Relaxed structures: Ama2 Sr2GeSe4(100) on Cmcm Ta3N5(001)

2 cells of Sr2GeSe4(100) on 4 of Ta3N5(001), with [001] along [100]; the film is strained by +4.2% and −3.0% in the plane and −1.2% along its normal. The learned potential PET-MAD placed the film on the substrate, for up to three pairs of terminations. DFT then relaxed up to 6 Å on each side of the interface, with the rest of the substrate held and the rest of the film rigid, and the same atoms of each slab alone.

The interface (8 Ge, 100 N, 32 Se, 16 Sr and 60 Ta atoms), relaxed in r2SCAN+rVV10:
216
Lattice="-7.7481 0 0 0 -10.2404 0 0 0 60.48" pbc="T T F"
N -5.814 -8.221 7.413
N -1.94 -8.221 7.413
N -3.877 -3.101 7.413
N -0.003 -3.101 7.413
Ta -3.877 -8.779 7.679
Ta -0.003 -8.779 7.679
Ta -5.814 -3.659 7.679
Ta -1.94 -3.659 7.679
N -5.813 -5.424 8.136
N -1.939 -5.424 8.136
N -3.876 -0.303 8.136
N -0.002 -0.303 8.136
Ta -5.812 -7 9.239
Ta -1.938 -7 9.239
Ta -3.875 -1.879 9.239
Ta -0.001 -1.879 9.239
N -3.875 -7.733 9.349
N -0.001 -7.733 9.349
N -5.812 -2.613 9.349
N -1.938 -2.613 9.349
N -5.809 -5.583 10.747
N -1.935 -5.583 10.747
N -7.746 -0.463 10.747
N -3.873 -0.463 10.747
N -5.812 -8.254 11.15
N -1.938 -8.254 11.15
N -3.875 -3.133 11.15
N -0.001 -3.133 11.15
Ta -7.745 -8.86 11.348
Ta -3.872 -8.86 11.348
Ta -5.809 -3.74 11.348
Ta -1.935 -3.74 11.348
Ta -5.811 -6.489 12.561
Ta -1.937 -6.489 12.561
Ta -3.874 -1.369 12.561
Ta 0 -1.369 12.561
N -3.874 -7.083 12.701
N 0 -7.083 12.701
N -5.811 -1.963 12.701
N -1.937 -1.963 12.701
N -3.874 -9.759 13.168
N 0 -9.759 13.168
N -5.811 -4.639 13.168
N -1.937 -4.639 13.168
Ta -3.874 -8.224 14.512
Ta 0 -8.224 14.512
N -5.811 -7.547 14.512
N -1.937 -7.547 14.512
Ta -5.811 -3.104 14.512
Ta -1.937 -3.104 14.512
N -3.874 -2.426 14.512
N 0 -2.426 14.512
N -3.874 -9.759 15.856
N 0 -9.759 15.856
N -5.811 -4.639 15.856
N -1.937 -4.639 15.856
N -3.874 -7.083 16.323
N 0 -7.083 16.323
N -5.811 -1.963 16.323
N -1.937 -1.963 16.323
Ta -5.811 -6.489 16.463
Ta -1.937 -6.489 16.463
Ta -3.874 -1.369 16.463
Ta 0 -1.369 16.463
Ta -3.874 -8.872 17.697
Ta 0 -8.872 17.697
Ta -5.811 -3.752 17.697
Ta -1.937 -3.752 17.697
N -5.811 -8.278 17.837
N -1.937 -8.278 17.837
N -3.874 -3.158 17.837
N 0 -3.158 17.837
N -5.811 -5.602 18.304
N -1.937 -5.602 18.304
N -3.874 -0.482 18.304
N 0 -0.482 18.304
N -3.874 -7.814 19.648
N 0 -7.814 19.648
Ta -5.811 -7.136 19.648
Ta -1.937 -7.136 19.648
N -5.811 -2.694 19.648
N -1.937 -2.694 19.648
Ta -3.874 -2.016 19.648
Ta 0 -2.016 19.648
N -5.811 -5.602 20.992
N -1.937 -5.602 20.992
N -3.874 -0.482 20.992
N 0 -0.482 20.992
N -5.811 -8.278 21.459
N -1.937 -8.278 21.459
N -3.874 -3.158 21.459
N 0 -3.158 21.459
Ta -3.874 -8.872 21.599
Ta 0 -8.872 21.599
Ta -5.811 -3.752 21.599
Ta -1.937 -3.752 21.599
Ta -5.811 -6.489 22.833
Ta -1.937 -6.489 22.833
Ta -3.874 -1.369 22.833
Ta 0 -1.369 22.833
N -3.874 -7.083 22.973
N 0 -7.083 22.973
N -5.811 -1.963 22.973
N -1.937 -1.963 22.973
N -3.874 -9.759 23.44
N 0 -9.759 23.44
N -5.811 -4.639 23.44
N -1.937 -4.639 23.44
Ta -3.874 -8.224 24.784
Ta 0 -8.224 24.784
N -5.811 -7.547 24.784
N -1.937 -7.547 24.784
Ta -5.811 -3.104 24.784
Ta -1.937 -3.104 24.784
N -3.874 -2.426 24.784
N 0 -2.426 24.784
N -3.874 -9.759 26.128
N 0 -9.759 26.128
N -5.811 -4.639 26.128
N -1.937 -4.639 26.128
N -3.874 -7.083 26.595
N 0 -7.083 26.595
N -5.811 -1.963 26.595
N -1.937 -1.963 26.595
Ta -5.811 -6.489 26.735
Ta -1.937 -6.489 26.735
Ta -3.874 -1.369 26.735
Ta 0 -1.369 26.735
Ta -3.883 -8.851 27.941
Ta -0.003 -8.868 27.941
Ta -5.807 -3.734 27.943
Ta -1.931 -3.713 27.941
N -5.819 -8.265 28.146
N -1.952 -8.278 28.107
N -3.86 -3.141 28.137
N -7.74 -3.14 28.155
N -5.855 -5.586 28.534
N -1.938 -5.586 28.556
N -7.707 -0.471 28.561
N -3.867 -0.465 28.565
N -0.07 -7.761 29.917
N -5.749 -2.621 29.943
N -3.882 -7.737 29.955
Ta -5.825 -7.029 30.021
Ta -1.988 -6.992 29.952
N -1.923 -2.668 29.964
Ta -3.822 -1.868 30.022
Ta -0.001 -1.921 30.058
N -5.724 -5.468 31.161
N -2.002 -5.606 31.273
N -3.825 -0.354 31.274
N -0.158 -0.393 31.281
Ta -0.063 -8.795 31.585
Ta -5.739 -3.702 31.6
Ta -3.941 -8.785 31.691
N -5.899 -8.248 31.725
Ta -1.922 -3.831 31.671
N -7.679 -3.192 31.723
N -3.797 -3.121 31.879
N -1.968 -8.394 31.964
Sr -2.091 -0.868 33.145
Se -1.141 -3.805 34.22
Se -4.101 -8.778 34.323
Se -7.28 -6.735 35.234
Se -4.529 -5.143 35.609
Se -0.113 -0.089 35.556
Ge -6.113 -8.707 35.679
Se -3.733 -1.507 35.706
Ge -2.775 -3.625 35.908
Sr -6.522 -2.768 36.074
Sr -2.369 -7.214 36.212
Se -4.975 -8.762 37.767
Se -1.316 -3.868 37.807
Sr -6.197 -5.978 38.159
Sr -2.198 -0.772 38.189
Se -1.092 -8.156 38.883
Se -4.966 -3.036 38.883
Sr -6.428 -9.096 40.819
Ge -2.439 -8.254 40.819
Se -4.168 -6.626 40.82
Se -7.483 -5.202 40.817
Sr -2.554 -3.976 40.819
Ge -6.314 -3.134 40.819
Se -0.294 -1.506 40.82
Se -3.609 -0.082 40.817
Se -1.094 -8.157 42.757
Se -4.968 -3.037 42.757
Sr -5.999 -5.943 43.363
Sr -2.125 -0.823 43.363
Se -4.968 -8.851 43.974
Se -1.094 -3.731 43.974
Ge -6.333 -8.735 45.905
Sr -2.564 -7.891 45.906
Se -7.505 -6.669 45.903
Se -4.175 -5.237 45.902
Ge -2.459 -3.614 45.905
Sr -6.438 -2.77 45.906
Se -3.631 -1.548 45.903
Se -0.301 -0.117 45.902
Se -4.972 -8.856 47.837
Se -1.098 -3.736 47.837
Sr -5.963 -5.952 48.452
Sr -2.244 -0.817 48.518
Se -1.099 -8.246 49.003
Se -5.079 -2.964 49.013
Sr -6.366 -9.499 50.566
Se -7.672 -5.214 50.843
Sr -2.696 -3.822 50.867
Se -3.984 -6.71 51.044
Ge -6.456 -3.178 50.954
Ge -2.239 -8.378 51.083
Se -0.43 -1.617 51.114
Se -3.492 -0.117 51.296
Se -0.606 -8.269 52.793
Se -5.072 -3.283 52.867
Sr -6.105 -6.141 53.079

The strained slab of Ama2 Sr2GeSe4(100) alone (8 Ge, 32 Se and 16 Sr atoms), relaxed in r2SCAN+rVV10:
56
Lattice="-7.7481 0 0 0 -10.2404 0 0 0 33.6" pbc="T T F"
Sr -2.283 -0.68 7.058
Se -1.224 -3.513 7.286
Se -4.442 -8.742 7.38
Se -7.365 -6.664 8.864
Se -4.309 -5.181 9.044
Ge -6.109 -8.646 9.076
Se -0.114 -0.083 9.092
Ge -2.592 -3.602 9.209
Sr -6.588 -2.988 9.258
Se -3.822 -1.569 9.323
Sr -2.487 -7.542 9.582
Se -1.202 -3.816 11.147
Se -4.971 -8.79 11.161
Sr -6.109 -5.967 11.638
Sr -2.097 -0.837 11.698
Se -1.097 -8.187 12.322
Se -4.971 -3.066 12.322
Sr -6.432 -9.127 14.258
Ge -2.444 -8.284 14.258
Se -4.172 -6.657 14.259
Se -7.487 -5.233 14.256
Sr -2.558 -4.007 14.258
Ge -6.318 -3.164 14.258
Se -0.298 -1.537 14.259
Se -3.613 -0.113 14.256
Se -1.098 -8.188 16.196
Se -4.972 -3.068 16.196
Sr -6.003 -5.973 16.802
Sr -2.129 -0.853 16.802
Se -4.972 -8.882 17.413
Se -1.098 -3.761 17.413
Ge -6.337 -8.765 19.343
Sr -2.568 -7.921 19.345
Se -7.509 -6.699 19.342
Se -4.179 -5.268 19.341
Ge -2.463 -3.645 19.343
Sr -6.442 -2.801 19.345
Se -3.635 -1.579 19.342
Se -0.305 -0.148 19.341
Se -4.976 -8.886 21.276
Se -1.102 -3.766 21.276
Sr -5.967 -5.983 21.891
Sr -2.248 -0.848 21.957
Se -1.103 -8.277 22.442
Se -5.083 -2.995 22.452
Sr -6.37 -9.53 24.005
Se -7.676 -5.245 24.282
Sr -2.7 -3.853 24.306
Ge -6.46 -3.209 24.393
Ge -2.244 -8.409 24.522
Se -3.988 -6.741 24.483
Se -0.434 -1.647 24.553
Se -3.496 -0.148 24.735
Se -0.61 -8.3 26.232
Se -5.077 -3.313 26.306
Sr -6.109 -6.171 26.518
